Relaxed structures from a DFT study of the L12 Al3Sc(111) / 8.1 C atoms per nm² / L12 Al3Sc(111) junction

They can include metastable forms and reference structures, such as a clean host or a free molecule. Learned potentials proposed many of the starting structures, and made any amorphous part.

The stack (90 Al, 7 C and 30 Sc atoms), relaxed in r2SCAN under constraints:
127
Lattice="10.0101 0 0 -5.005 8.669 0 0 0 35" pbc="T T F"
Al 1.668 0 6.5
Sc 6.673 0 6.5
Al -0.834 1.445 6.5
Al 4.171 1.445 6.5
Sc 1.668 2.89 6.5
Al 6.673 2.89 6.5
Al -0.834 4.335 6.5
Al 4.171 4.335 6.5
Sc -3.337 5.779 6.5
Al 1.668 5.779 6.5
Al -0.834 7.224 6.5
Al 4.171 7.224 6.5
Sc 3.337 0 8.859
Al 8.342 0 8.859
Al 0.834 1.445 8.859
Al 5.839 1.445 8.859
Sc -1.668 2.89 8.859
Al 3.337 2.89 8.859
Al 0.834 4.335 8.859
Al 5.839 4.335 8.859
Al -1.668 5.779 8.859
Sc 3.337 5.779 8.859
Al -4.171 7.224 8.859
Al 0.834 7.224 8.859
Al 5.002 0.006 11.227
Al 2.507 1.447 11.235
Al 7.517 1.458 11.23
Al 0.011 2.892 11.222
Al -2.504 4.336 11.226
Al 2.505 4.343 11.237
Sc -0.007 5.79 11.246
Al 5 5.777 11.226
Al -2.503 7.229 11.229
Al 2.502 7.23 11.213
Sc 5.01 2.897 11.262
Sc -5.001 8.666 11.254
Sc 6.678 0.014 13.585
Al -0.818 1.433 13.602
Al 4.18 1.442 13.577
Sc 1.669 2.888 13.625
Al 6.67 2.889 13.639
Al -0.849 4.348 13.563
Al 4.171 4.317 13.643
Al 1.665 5.779 13.576
Sc 6.647 5.764 13.593
Al -0.836 7.211 13.635
Al 4.179 7.216 13.577
Al -3.329 8.648 13.627
Sc -1.576 2.932 15.934
Sc 3.307 5.825 15.943
Al 0.861 7.242 15.936
Sc 3.422 0.011 15.99
Al 8.439 0.014 15.982
Al 0.902 1.425 16.033
Al 0.798 4.482 16.017
Al 3.193 2.925 16.061
Al -1.711 5.818 16.077
Al 5.807 7.242 16.129
Al 6.002 1.3 16.193
Al 5.8 4.295 16.168
C 4.881 2.692 17.102
C 7.701 1.351 17.273
C 2.33 4.263 17.276
C -2.489 4.385 17.269
C -2.54 7.264 17.294
C 4.933 5.77 17.405
C 0.213 8.37 17.511
Al 4.023 4.238 18.337
Al 6.638 5.799 18.415
Al 6.87 0.015 18.514
Al 4.228 1.364 18.514
Al -0.756 1.496 18.516
Al 1.537 2.927 18.519
Al -0.899 4.355 18.544
Al 4.104 7.209 18.509
Sc 6.691 2.863 18.56
Sc 1.479 5.861 18.579
Al -1.018 7.274 18.584
Sc 1.616 0.073 18.683
Al 5.852 1.395 20.927
Sc 3.337 2.84 20.924
Al -1.656 2.874 20.927
Al 0.828 4.321 20.948
Al 5.828 4.308 20.948
Al 3.317 5.723 20.921
Sc 3.36 8.607 20.928
Al 0.83 1.436 21.017
Sc -1.674 5.773 20.978
Al 0.83 7.2 21.041
Al 5.83 7.169 20.95
Al -1.672 8.639 20.968
Al 2.498 1.435 23.343
Al 7.501 1.423 23.322
Sc -0.011 2.875 23.31
Al 5.001 2.866 23.32
Al 2.491 4.317 23.316
Al 7.494 4.307 23.335
Al -0.009 5.76 23.348
Sc 4.996 5.751 23.301
Al -2.519 7.209 23.331
Al 2.495 7.194 23.332
Al 4.992 8.643 23.338
Sc -0.012 8.654 23.324
Al 4.165 1.419 25.702
Al 9.17 1.419 25.702
Al 1.662 2.863 25.702
Sc 6.667 2.863 25.702
Al -0.84 4.308 25.702
Al 4.165 4.308 25.702
Sc 1.662 5.753 25.702
Al 6.667 5.753 25.702
Al -0.84 7.198 25.702
Al 4.165 7.198 25.702
Sc -3.343 8.643 25.702
Al 1.662 8.643 25.702
Al 0.828 1.419 28.062
Al 5.833 1.419 28.062
Sc 3.331 2.863 28.062
Al 8.336 2.863 28.062
Al 0.828 4.308 28.062
Al 5.833 4.308 28.062
Sc -1.674 5.753 28.062
Al 3.331 5.753 28.062
Al 0.828 7.198 28.062
Al 5.833 7.198 28.062
Al -1.674 8.643 28.062
Sc 3.331 8.643 28.062

The stack (90 Al, 7 C and 30 Sc atoms), relaxed in r2SCAN under constraints:
127
Lattice="10.0101 0 0 -5.005 8.669 0 0 0 35" pbc="T T F"
Al 1.668 0 6.5
Sc 6.673 0 6.5
Al -0.834 1.445 6.5
Al 4.171 1.445 6.5
Sc 1.668 2.89 6.5
Al 6.673 2.89 6.5
Al -0.834 4.335 6.5
Al 4.171 4.335 6.5
Sc -3.337 5.779 6.5
Al 1.668 5.779 6.5
Al -0.834 7.224 6.5
Al 4.171 7.224 6.5
Sc 3.337 0 8.859
Al 8.342 0 8.859
Al 0.834 1.445 8.859
Al 5.839 1.445 8.859
Sc -1.668 2.89 8.859
Al 3.337 2.89 8.859
Al 0.834 4.335 8.859
Al 5.839 4.335 8.859
Al -1.668 5.779 8.859
Sc 3.337 5.779 8.859
Al -4.171 7.224 8.859
Al 0.834 7.224 8.859
Al 7.53 1.48 11.207
Al 0.006 2.895 11.236
Al 2.514 4.312 11.246
Al -2.493 4.353 11.241
Al 5.005 5.772 11.236
Al 2.522 7.188 11.206
Al -0.005 8.667 11.193
Sc 4.975 8.668 11.249
Al 2.498 1.417 11.251
Sc 5.011 2.872 11.261
Sc 0.009 5.791 11.253
Al -2.506 7.25 11.252
Sc 6.715 0.001 13.521
Al 1.597 0.004 13.571
Al 4.18 1.415 13.647
Al -0.842 1.458 13.604
Al 6.677 2.924 13.588
Al 4.193 4.295 13.627
Al -0.797 4.38 13.629
Al 1.693 5.737 13.581
Al -0.823 7.205 13.64
Al 4.162 7.222 13.628
Sc 1.677 2.859 13.678
Sc -3.345 5.809 13.662
C -0.022 8.617 14.838
Sc 8.267 2.95 15.927
Sc 3.287 5.702 15.95
Al -1.699 5.752 15.981
Sc -1.882 8.657 16.041
Al 0.656 1.514 16.142
Al 3.277 2.91 16.079
Al 0.777 4.285 16.073
Al 5.817 4.414 16.067
Al 5.635 7.201 16.127
Al 3.32 8.661 16.086
Al 5.738 1.414 16.167
Al 0.739 7.266 16.228
C 1.309 0.019 17.321
C 6.665 0.056 17.296
C 4.074 1.543 17.31
C 6.57 3.003 17.291
C 1.549 5.686 17.27
C -1.081 7.001 17.468
Al 4.872 0.014 18.443
Al 7.422 1.52 18.499
Al 4.929 2.952 18.509
Al 2.484 4.4 18.541
Al 0.015 5.732 18.541
Al -0.125 2.957 18.556
Al 4.905 5.826 18.582
Al -2.738 7.379 18.551
Al 9.849 0.13 18.666
Sc 2.375 1.553 18.673
Sc 7.429 4.444 18.668
Sc 2.448 7.265 18.681
Al 3.225 0.02 20.959
Al 8.218 0.026 21.035
Sc 5.725 1.449 21.019
Al 0.705 1.48 21.003
Al 3.235 2.909 21.027
Al 8.213 2.915 20.992
Al 5.718 4.345 20.977
Sc 0.714 4.374 20.983
Al 3.23 5.794 21.007
Al 0.707 7.247 20.962
Sc 5.735 7.234 21.018
Al -1.78 5.805 21.059
Sc 4.062 4.359 23.35
Sc -0.943 7.266 23.347
Al 1.556 0.04 23.372
Al 6.56 0.028 23.383
Al 4.057 1.476 23.382
Sc 9.057 1.475 23.351
Al 1.55 2.928 23.382
Al 6.566 2.927 23.378
Al -0.946 4.368 23.379
Al 1.56 5.815 23.367
Al 6.564 5.808 23.382
Al 4.061 7.254 23.392
Al 4.889 0.029 25.746
Al 9.894 0.029 25.746
Sc 2.386 1.474 25.746
Al 7.391 1.474 25.746
Al -0.116 2.919 25.746
Al 4.889 2.919 25.746
Al 2.386 4.364 25.746
Sc 7.391 4.364 25.746
Al -0.116 5.809 25.746
Al 4.889 5.809 25.746
Al -2.619 7.253 25.746
Sc 2.386 7.253 25.746
Al 3.22 0.029 28.105
Al 8.225 0.029 28.105
Al 0.718 1.474 28.105
Sc 5.723 1.474 28.105
Al 3.22 2.919 28.105
Al 8.225 2.919 28.105
Sc 0.718 4.364 28.105
Al 5.723 4.364 28.105
Al -1.785 5.809 28.105
Al 3.22 5.809 28.105
Al 0.718 7.253 28.105
Sc 5.723 7.253 28.105

The stack (90 Al, 7 C and 30 Sc atoms), relaxed in r2SCAN under constraints:
127
Lattice="10.0101 0 0 -5.005 8.669 0 0 0 35" pbc="T T F"
Al 1.668 0 6.5
Sc 6.673 0 6.5
Al -0.834 1.445 6.5
Al 4.171 1.445 6.5
Sc 1.668 2.89 6.5
Al 6.673 2.89 6.5
Al -0.834 4.335 6.5
Al 4.171 4.335 6.5
Sc -3.337 5.779 6.5
Al 1.668 5.779 6.5
Al -0.834 7.224 6.5
Al 4.171 7.224 6.5
Sc 3.337 0 8.859
Al 8.342 0 8.859
Al 0.834 1.445 8.859
Al 5.839 1.445 8.859
Sc -1.668 2.89 8.859
Al 3.337 2.89 8.859
Al 0.834 4.335 8.859
Al 5.839 4.335 8.859
Al -1.668 5.779 8.859
Sc 3.337 5.779 8.859
Al -4.171 7.224 8.859
Al 0.834 7.224 8.859
Al 2.504 1.445 11.236
Al 7.51 1.44 11.222
Al 0.002 2.892 11.228
Al -2.495 4.325 11.233
Al 2.504 4.336 11.227
Al 5.015 5.775 11.215
Al -2.499 7.228 11.235
Al 2.508 7.217 11.225
Sc -5.004 8.667 11.249
Al -0.005 8.666 11.233
Sc 5.01 2.878 11.254
Sc 0.002 5.786 11.255
Al 1.666 0.017 13.627
Al 9.17 1.431 13.579
Al 4.177 1.46 13.627
Sc 1.65 2.929 13.624
Al 6.666 2.865 13.605
Al 4.176 4.322 13.555
Al -0.848 4.352 13.596
Al 1.673 5.794 13.62
Sc 6.658 5.762 13.602
Al -0.844 7.222 13.622
Al 4.179 7.238 13.577
Sc 1.669 8.636 13.599
Sc 8.329 2.84 15.937
Sc 3.485 5.79 15.897
Sc 3.339 0.071 16.012
Al 5.805 4.188 16.046
Al 0.909 4.34 16.004
Al -4.138 7.285 15.992
Al 5.935 1.334 16.074
Al 0.852 1.488 16.062
Al 3.32 2.979 16.078
Al -1.739 5.764 16.134
Al 3.447 8.63 16.122
Al 0.929 7.236 16.205
C -0.004 5.709 17.128
C 7.618 1.374 17.312
C 2.46 1.634 17.295
C 7.427 4.333 17.264
C -2.592 7.204 17.265
C 2.631 7.171 17.299
C 5.06 0.07 17.443
Al -0.882 7.197 18.372
Al 1.774 8.615 18.447
Al 4.054 1.429 18.512
Al 4.162 4.301 18.537
Al -0.862 4.372 18.465
Al 6.633 5.767 18.463
Sc 1.554 0.008 18.607
Al -0.827 1.506 18.571
Al 1.576 2.886 18.571
Sc 6.691 2.857 18.628
Sc 1.664 5.709 18.619
Al 4.175 7.089 18.569
Al 0.848 7.232 20.936
Al -1.653 8.666 20.918
Al 5.869 1.427 21.004
Al 0.849 1.457 20.981
Al -1.645 2.893 20.956
Sc 3.375 2.881 20.951
Al 0.84 4.333 20.986
Al 5.865 4.35 20.957
Sc -1.638 5.794 20.965
Al 3.354 5.769 20.968
Al -4.142 7.214 20.988
Sc 3.358 8.653 20.98
Al 2.516 1.436 23.333
Al 7.518 1.442 23.343
Sc 0.012 2.888 23.317
Al 5.02 2.882 23.341
Al -2.488 4.329 23.344
Al 2.52 4.325 23.346
Al 0.016 5.774 23.342
Sc 5.026 5.776 23.318
Al -2.488 7.224 23.342
Al 2.512 7.207 23.337
Sc 0.011 8.655 23.311
Al -4.999 8.666 23.357
Al -0.818 1.441 25.711
Al 4.188 1.441 25.711
Al 1.685 2.886 25.711
Sc 6.69 2.886 25.711
Al -0.818 4.331 25.711
Al 4.188 4.331 25.711
Al -3.32 5.776 25.711
Sc 1.685 5.776 25.711
Al -0.818 7.22 25.711
Al 4.188 7.22 25.711
Sc -3.32 8.665 25.711
Al 1.685 8.665 25.711
Al 0.851 1.441 28.071
Al 5.856 1.441 28.071
Al -1.652 2.886 28.071
Sc 3.353 2.886 28.071
Al 0.851 4.331 28.071
Al 5.856 4.331 28.071
Sc -1.652 5.776 28.071
Al 3.353 5.776 28.071
Al -4.154 7.22 28.071
Al 0.851 7.22 28.071
Al -1.652 8.665 28.071
Sc 3.353 8.665 28.071

The stack (90 Al, 7 C and 30 Sc atoms), relaxed in r2SCAN under constraints:
127
Lattice="10.0101 0 0 -5.005 8.669 0 0 0 35" pbc="T T F"
Al 1.668 0 6.5
Sc 6.673 0 6.5
Al -0.834 1.445 6.5
Al 4.171 1.445 6.5
Sc 1.668 2.89 6.5
Al 6.673 2.89 6.5
Al -0.834 4.335 6.5
Al 4.171 4.335 6.5
Sc -3.337 5.779 6.5
Al 1.668 5.779 6.5
Al -0.834 7.224 6.5
Al 4.171 7.224 6.5
Sc 3.337 0 8.859
Al 8.342 0 8.859
Al 0.834 1.445 8.859
Al 5.839 1.445 8.859
Sc -1.668 2.89 8.859
Al 3.337 2.89 8.859
Al 0.834 4.335 8.859
Al 5.839 4.335 8.859
Al -1.668 5.779 8.859
Sc 3.337 5.779 8.859
Al -4.171 7.224 8.859
Al 0.834 7.224 8.859
Al 2.5 1.421 11.242
Al 7.536 1.482 11.202
Al 2.507 4.306 11.243
Al 5.008 5.77 11.234
Al -2.51 7.246 11.234
Al 2.521 7.18 11.188
Al 0.001 8.668 11.166
Sc 9.98 0 11.254
Al -0.003 2.887 11.256
Sc 5.033 2.881 11.275
Al -2.485 4.345 11.265
Sc 0 5.782 11.27
Sc 1.708 8.642 13.453
Al 1.58 0.024 13.564
Al 4.177 1.459 13.585
Al 4.214 4.307 13.612
Al 1.693 5.72 13.598
Sc 6.626 5.852 13.645
Al -0.854 7.234 13.587
Al 4.154 7.24 13.615
Al 9.151 1.479 13.723
Sc 1.705 2.858 13.665
Al 6.739 2.919 13.777
Al -0.819 4.356 13.785
C 4.95 0.012 14.734
Sc 3.137 0.034 15.999
Al 5.727 1.383 16.045
Al 3.342 2.903 16.038
Sc 3.348 5.682 15.986
Al 0.651 1.511 16.118
Al 0.829 4.199 16.106
Al 5.884 4.27 16.069
Al -1.822 5.691 16.056
Sc 0.724 7.158 16.127
Al 5.756 7.229 16.078
Al -1.685 2.986 16.229
Al 3.299 8.646 16.15
C 1.435 0.076 17.313
C 6.664 0.18 17.337
C 4.158 1.602 17.328
C 4.197 7.18 17.342
C 1.586 5.563 17.375
C -1.077 6.974 17.474
Al 4.893 0.02 18.396
Al 4.935 3.052 18.49
Al -2.707 7.336 18.549
Al 9.892 0.044 18.562
Al 7.47 1.558 18.553
Al -0.115 2.942 18.567
Al 2.445 4.316 18.64
Sc 7.445 4.4 18.646
Al 0.004 5.703 18.583
Al 5.007 5.789 18.566
Sc 2.406 1.527 18.672
Sc 2.488 7.22 18.656
Al 1.597 0.037 21.032
Al 6.61 0.05 21.03
Al 4.11 1.509 21.027
Sc 9.102 1.468 20.952
Al 1.56 2.95 21.025
Al 6.587 2.91 20.954
Al -0.901 4.386 20.986
Sc 4.099 4.378 20.964
Al 1.592 5.828 21.045
Al 6.617 5.831 21.001
Sc -0.893 7.304 20.976
Al 4.13 7.25 21.046
Al 8.275 0.038 23.37
Al 3.274 0.051 23.371
Al 0.763 1.487 23.373
Sc 5.775 1.496 23.357
Al 3.264 2.934 23.373
Al 8.268 2.935 23.369
Sc 0.755 4.38 23.367
Al 5.781 4.375 23.373
Al -1.733 5.821 23.37
Al 3.27 5.819 23.376
Al 0.767 7.272 23.374
Sc 5.785 7.259 23.364
Al 4.938 0.04 25.745
Al 9.943 0.04 25.745
Sc 2.436 1.485 25.745
Al 7.441 1.485 25.745
Al -0.067 2.93 25.745
Al 4.938 2.93 25.745
Al 2.436 4.375 25.745
Sc 7.441 4.375 25.745
Al -0.067 5.82 25.745
Al 4.938 5.82 25.745
Al -2.569 7.264 25.745
Sc 2.436 7.264 25.745
Al 1.602 0.04 28.104
Al 6.607 0.04 28.104
Al 4.104 1.485 28.104
Sc 9.109 1.485 28.104
Al 1.602 2.93 28.104
Al 6.607 2.93 28.104
Al -0.901 4.375 28.104
Sc 4.104 4.375 28.104
Al 1.602 5.82 28.104
Al 6.607 5.82 28.104
Sc -0.901 7.264 28.104
Al 4.104 7.264 28.104

The stack (90 Al, 7 C and 30 Sc atoms), relaxed in r2SCAN under constraints:
127
Lattice="10.0101 0 0 -5.005 8.669 0 0 0 35" pbc="T T F"
Al 1.668 0 6.5
Sc 6.673 0 6.5
Al -0.834 1.445 6.5
Al 4.171 1.445 6.5
Sc 1.668 2.89 6.5
Al 6.673 2.89 6.5
Al -0.834 4.335 6.5
Al 4.171 4.335 6.5
Sc -3.337 5.779 6.5
Al 1.668 5.779 6.5
Al -0.834 7.224 6.5
Al 4.171 7.224 6.5
Sc 3.337 0 8.859
Al 8.342 0 8.859
Al 0.834 1.445 8.859
Al 5.839 1.445 8.859
Sc -1.668 2.89 8.859
Al 3.337 2.89 8.859
Al 0.834 4.335 8.859
Al 5.839 4.335 8.859
Al -1.668 5.779 8.859
Sc 3.337 5.779 8.859
Al -4.171 7.224 8.859
Al 0.834 7.224 8.859
Al 5 0.001 11.231
Al 2.501 1.443 11.241
Al 7.51 1.454 11.232
Al 0.001 2.895 11.228
Sc 4.999 2.884 11.246
Al -2.505 4.341 11.219
Al 2.505 4.334 11.226
Sc 0.002 5.785 11.246
Al 5.001 5.779 11.229
Al -2.504 7.228 11.237
Al 2.507 7.228 11.219
Sc -0.001 0.011 11.252
Al -0.827 1.448 13.626
Al 4.176 1.443 13.624
Sc 1.681 2.899 13.635
Al 6.659 2.881 13.582
Al -0.816 4.346 13.569
Al 4.165 4.328 13.59
Al 1.677 5.782 13.568
Sc 6.646 5.762 13.621
Al -0.827 7.2 13.625
Al 4.169 7.23 13.554
Al -3.354 8.661 13.624
Sc 1.688 8.657 13.602
Sc -1.652 2.986 15.919
Sc 3.316 5.846 15.899
Al 8.274 0.139 16.032
Al 5.82 4.435 16.018
Al -1.657 5.773 16.021
Sc -1.666 8.623 15.989
Al 5.797 1.495 16.115
Al 3.215 2.886 16.092
Al 0.827 4.431 16.052
Al 5.895 7.112 16.077
Al 0.858 7.2 16.06
Al 0.786 1.46 16.187
C 4.935 3.046 17.121
C 4.888 8.456 17.118
C 7.429 1.506 17.264
C 0.031 3.042 17.286
C -2.525 7.064 17.293
C 0.069 8.63 17.259
C 2.433 1.494 17.402
Al 4.184 1.45 18.376
Al -3.38 8.554 18.36
Al 6.642 0.069 18.516
Al 6.628 2.934 18.482
Al 1.618 2.959 18.502
Al 1.801 5.799 18.495
Sc 9.136 1.442 18.559
Al -0.87 4.324 18.552
Al -3.274 5.731 18.587
Sc -0.779 7.151 18.621
Al 4.159 7.192 18.559
Sc 4.236 4.375 18.683
Al 3.331 0.013 20.919
Al 8.318 0.008 20.93
Al 0.835 1.456 20.932
Al -1.675 2.913 20.934
Sc 0.867 4.363 20.925
Sc 5.8 1.483 20.97
Al 3.328 2.889 20.956
Al 5.847 4.344 21.004
Al -1.666 5.789 20.98
Al 3.347 5.801 21
Sc -4.172 7.238 20.956
Al 0.846 7.258 20.971
Al -0.003 0.021 23.322
Al 4.995 0.009 23.329
Sc 2.502 1.455 23.294
Al 7.505 1.462 23.333
Al -0.001 2.901 23.315
Al 4.995 2.907 23.337
Sc -2.504 4.343 23.312
Al 2.501 4.351 23.329
Al 0.005 5.787 23.336
Al 5.005 5.801 23.345
Al -2.497 7.238 23.327
Sc 2.5 7.253 23.31
Al 1.665 0.015 25.699
Al 6.67 0.015 25.699
Sc -0.838 1.46 25.699
Al 4.168 1.46 25.699
Al 1.665 2.904 25.699
Al 6.67 2.904 25.699
Al -0.838 4.349 25.699
Sc 4.168 4.349 25.699
Al -3.34 5.794 25.699
Al 1.665 5.794 25.699
Sc -0.838 7.239 25.699
Al 4.168 7.239 25.699
Al 3.333 0.015 28.058
Al 8.338 0.015 28.058
Al 0.831 1.46 28.058
Sc 5.836 1.46 28.058
Al -1.672 2.904 28.058
Al 3.333 2.904 28.058
Sc 0.831 4.349 28.058
Al 5.836 4.349 28.058
Al -1.672 5.794 28.058
Al 3.333 5.794 28.058
Sc -4.174 7.239 28.058
Al 0.831 7.239 28.058

One of the parted halves (54 Al, 7 C and 18 Sc atoms), relaxed in r2SCAN with the first 24 atoms held:
79
Lattice="10.0101 0 0 -5.005 8.669 0 0 0 35" pbc="T T F"
Al 1.668 0 6.5
Sc 6.673 0 6.5
Al -0.834 1.445 6.5
Al 4.171 1.445 6.5
Sc 1.668 2.89 6.5
Al 6.673 2.89 6.5
Al -0.834 4.335 6.5
Al 4.171 4.335 6.5
Sc -3.337 5.779 6.5
Al 1.668 5.779 6.5
Al -0.834 7.224 6.5
Al 4.171 7.224 6.5
Sc 3.337 0 8.859
Al 8.342 0 8.859
Al 0.834 1.445 8.859
Al 5.839 1.445 8.859
Sc -1.668 2.89 8.859
Al 3.337 2.89 8.859
Al 0.834 4.335 8.859
Al 5.839 4.335 8.859
Al -1.668 5.779 8.859
Sc 3.337 5.779 8.859
Al -4.171 7.224 8.859
Al 0.834 7.224 8.859
Al 7.504 1.438 11.219
Al 2.499 1.451 11.219
Al -0.009 2.891 11.233
Al -2.494 4.325 11.234
Al 2.505 4.344 11.233
Al 5.013 5.779 11.217
Al -2.494 7.232 11.234
Al 2.505 7.213 11.233
Al -0.009 8.666 11.233
Sc 0 0 11.251
Sc 5.005 2.889 11.25
Sc -0.001 5.779 11.261
Al 1.669 0 13.585
Al 4.169 1.443 13.584
Al 9.174 1.444 13.585
Sc 1.666 2.891 13.617
Al 6.674 2.887 13.586
Al -0.837 4.328 13.615
Al 4.171 4.335 13.584
Sc -3.333 5.778 13.616
Al 1.674 5.778 13.613
Al -0.836 7.227 13.615
Al 4.171 7.22 13.585
Sc 1.667 8.665 13.617
Sc 3.284 0.088 15.942
Sc 8.289 2.797 15.943
Sc 3.44 5.777 15.94
Al 3.366 2.93 16.049
Al 5.861 4.284 16.048
Al -4.149 7.27 16.047
Al 3.367 8.624 16.05
Al 0.782 1.44 16.051
Al 5.787 1.446 16.051
Al 0.902 4.213 16.166
Al -1.803 5.777 16.163
Al 0.903 7.341 16.166
C 0.001 5.778 16.991
C 5.008 0.099 17.357
C 0.003 2.787 17.357
C 2.591 4.278 17.354
C 7.418 4.284 17.352
C -2.593 7.271 17.35
C 2.591 7.276 17.354
Al -0.806 4.386 18.298
Al 1.612 5.776 18.297
Al -0.807 7.17 18.298
Al 1.61 0.038 18.46
Al 9.17 1.37 18.456
Al 4.164 1.516 18.455
Al 6.615 2.848 18.46
Al 4.237 4.303 18.459
Al 4.238 7.251 18.458
Sc 6.699 0.042 18.69
Sc 1.694 2.845 18.691
Sc 6.626 5.778 18.689

One of the parted halves (36 Al and 12 Sc atoms), relaxed in r2SCAN with the first 24 atoms held:
48
Lattice="10.0101 0 0 -5.005 8.669 0 0 0 35" pbc="T T F"
Al 1.667 0 25.725
Sc 6.672 0 25.725
Al -0.835 1.445 25.725
Al 4.17 1.445 25.725
Sc 1.667 2.89 25.725
Al 6.672 2.89 25.725
Al -0.835 4.335 25.725
Al 4.17 4.335 25.725
Sc -3.338 5.779 25.725
Al 1.667 5.779 25.725
Al -0.835 7.224 25.725
Al 4.17 7.224 25.725
Sc 3.336 0 28.084
Al 8.341 0 28.084
Al 0.833 1.445 28.084
Al 5.838 1.445 28.084
Sc -1.669 2.89 28.084
Al 3.336 2.89 28.084
Al 0.833 4.335 28.084
Al 5.838 4.335 28.084
Al -1.669 5.779 28.084
Sc 3.336 5.779 28.084
Al -4.172 7.224 28.084
Al 0.833 7.224 28.084
Al 8.309 -0.001 20.883
Al 5.851 1.419 20.883
Al 0.847 1.472 20.886
Al 3.303 2.89 20.883
Al 0.846 4.308 20.886
Al 5.852 4.362 20.885
Al -1.702 5.779 20.886
Al 5.852 7.198 20.884
Al 0.847 7.252 20.885
Sc 3.334 0 21.028
Sc 8.339 2.891 21.027
Sc 3.334 5.78 21.029
Al 5.033 0 23.328
Al 7.488 1.416 23.322
Al 2.483 1.474 23.323
Al 0.027 2.89 23.328
Al 2.483 4.305 23.323
Al 7.488 4.363 23.323
Al 5.033 5.779 23.328
Al -2.521 7.196 23.322
Al 2.484 7.253 23.323
Sc 10.008 0 23.372
Sc 5.001 2.89 23.372
Sc -0.002 5.779 23.372

One of the parted halves (53 Al, 7 C and 18 Sc atoms), relaxed in r2SCAN with the first 24 atoms held:
78
Lattice="10.0101 0 0 -5.005 8.669 0 0 0 35" pbc="T T F"
Al 1.668 0 6.5
Sc 6.673 0 6.5
Al -0.834 1.445 6.5
Al 4.171 1.445 6.5
Sc 1.668 2.89 6.5
Al 6.673 2.89 6.5
Al -0.834 4.335 6.5
Al 4.171 4.335 6.5
Sc -3.337 5.779 6.5
Al 1.668 5.779 6.5
Al -0.834 7.224 6.5
Al 4.171 7.224 6.5
Sc 3.337 0 8.859
Al 8.342 0 8.859
Al 0.834 1.445 8.859
Al 5.839 1.445 8.859
Sc -1.668 2.89 8.859
Al 3.337 2.89 8.859
Al 0.834 4.335 8.859
Al 5.839 4.335 8.859
Al -1.668 5.779 8.859
Sc 3.337 5.779 8.859
Al -4.171 7.224 8.859
Al 0.834 7.224 8.859
Sc 0 0.001 11.246
Al 7.502 1.436 11.216
Al 2.498 1.454 11.216
Al -0.009 2.891 11.233
Al -2.498 4.327 11.232
Al 2.505 4.346 11.233
Al 5.012 5.779 11.217
Al -2.494 7.231 11.234
Al 2.504 7.214 11.23
Al -0.004 8.664 11.229
Sc 5.005 2.887 11.253
Sc -0.001 5.775 11.261
Sc 6.67 0.003 13.605
Al 4.165 1.442 13.578
Al 9.168 1.438 13.591
Sc 1.663 2.889 13.611
Al 6.668 2.89 13.588
Al -0.838 4.33 13.629
Al 4.175 4.332 13.591
Sc -3.316 5.778 13.606
Al 1.673 5.783 13.61
Al -0.827 7.222 13.616
Al 4.171 7.222 13.58
Al -3.336 8.666 13.581
Sc 3.288 0.079 15.924
Sc 8.276 2.803 15.945
Sc 3.429 5.777 15.945
Al 0.78 1.451 16.048
Al 3.363 2.925 16.042
Al -4.152 7.287 15.982
Al 5.78 1.452 16.07
Al 5.845 4.295 16.061
Al 3.427 8.596 16.087
Al 0.869 4.231 16.174
Al -1.843 5.774 16.183
Al 0.873 7.332 16.156
C -0.034 5.79 17.024
C 2.569 4.268 17.319
C 2.594 7.275 17.276
C 4.988 0.087 17.362
C -0.01 2.814 17.367
C 7.388 4.284 17.392
C -2.704 7.272 17.399
Al -0.822 4.402 18.314
Al 1.679 5.804 18.258
Al -0.853 7.178 18.312
Al 1.696 0.142 18.429
Al 9.227 1.297 18.36
Al 4.22 4.216 18.447
Al 4.162 1.5 18.472
Al 6.646 2.798 18.458
Sc 6.754 0.001 18.625
Sc 1.682 2.882 18.694
Sc 6.582 5.747 18.705

One of the parted halves (37 Al and 12 Sc atoms), relaxed in r2SCAN with the first 24 atoms held:
49
Lattice="10.0101 0 0 -5.005 8.669 0 0 0 35" pbc="T T F"
Al 1.667 0 25.725
Sc 6.672 0 25.725
Al -0.835 1.445 25.725
Al 4.17 1.445 25.725
Sc 1.667 2.89 25.725
Al 6.672 2.89 25.725
Al -0.835 4.335 25.725
Al 4.17 4.335 25.725
Sc -3.338 5.779 25.725
Al 1.667 5.779 25.725
Al -0.835 7.224 25.725
Al 4.17 7.224 25.725
Sc 3.336 0 28.084
Al 8.341 0 28.084
Al 0.833 1.445 28.084
Al 5.838 1.445 28.084
Sc -1.669 2.89 28.084
Al 3.336 2.89 28.084
Al 0.833 4.335 28.084
Al 5.838 4.335 28.084
Al -1.669 5.779 28.084
Sc 3.336 5.779 28.084
Al -4.172 7.224 28.084
Al 0.833 7.224 28.084
Al -5.003 8.668 19.41
Al 5.757 1.458 20.884
Al 3.385 2.952 20.888
Al 5.867 4.258 20.887
Al 0.862 4.411 20.886
Al -1.619 5.717 20.887
Al 0.752 7.212 20.884
Sc 3.25 0 20.963
Al 8.013 0.001 21
Al 0.997 1.732 21.001
Sc 8.383 2.816 20.964
Sc 3.378 5.854 20.964
Al 6.003 6.937 21.002
Al 5.014 0 23.302
Sc 10.008 0 23.266
Al 7.484 1.439 23.339
Al 2.507 1.466 23.338
Al 0.012 2.906 23.341
Al 2.493 4.323 23.299
Al 7.499 4.346 23.299
Al 5.017 5.764 23.341
Al -2.498 7.203 23.338
Al 2.479 7.23 23.339
Sc 5.003 2.889 23.42
Sc -0.002 5.78 23.419
